Hexagonal Sc3Ga4Si2 from first principles

Sc3Ga4Si2 was derived from Sc3Zn4Si2 (P-62m; itself a constructed crystal) by replacing Zn by Ga.

How was it computed?
The DFT code relaxed the cell in r2SCAN, with the DFT code's soft PAW datasets, plane waves to 500 eV, Gaussian smearing of 0.1 eV. A copy was also relaxed with PBEsol.

Computing times, on virtual CPUs of a shared AMD EPYC server
Method | k-points | One run
r2SCAN | 6×6×8 | 48 s on 1 CPU
PBEsol | 6×6×8 | 41 s on 1 CPU
r2SCAN+SOC | 6×6×8 | 2.4 min on 1 CPU
HSE06 | 6×6×8 | 89 s on 6 CPUs
One run is the wall time to compute the 9-atom cell from scratch, at fixed geometry with those k-points, plus any analysis of its bands, orbitals and charges, which differs between methods.

The resistivity is only the part that phonons cause in a perfect, ordered crystal, by the Boltzmann equation with harmonic phonons and no thermal expansion. In tests, half of 74 compounds measured 1.1 to 2 times r2SCAN's value, or 1.2 to 2.1 times PBEsol's, in part from their defects. A quarter measured more, carbides often several times as much, and a few about a third less than was computed. The mean over directions is the inverse of the mean conductivity, and is near a polycrystal's value.

Where are the atoms?
The crystal is hexagonal (P-62m). Its primitive cell in extended XYZ format, in Å:
9
Lattice="6.823 0 0 -3.4115 5.9089 0 0 0 3.861" pbc="T T T"
Si 3.411 1.97 1.931
Si 0 3.939 1.931
Sc -2.085 3.611 0
Sc 4.17 0 0
Sc 1.327 2.298 0
Ga 0 0 0
Ga -0.931 1.613 1.931
Ga 1.863 0 1.931
Ga 2.48 4.296 1.931

What does the calculation predict?
Property | Method and value
Formation energy (eV/atom) | r2SCAN gives −0.556, PBEsol gives −0.584
Volume per atom (Å³) | r2SCAN gives 17.30, PBEsol gives 16.92
Resistivity from phonons at 300 K (mean over directions), in μΩ cm | r2SCAN gives 40.7, PBEsol gives 39.0
Bulk modulus (GPa) | PBEsol gives 94

It has no band gap in r2SCAN, and the states at the Fermi level are mainly Sc d. It has none in HSE06 either.

What is known of its stability?
At 0 K, r2SCAN finds no imaginary vibration in a supercell of 108 atoms.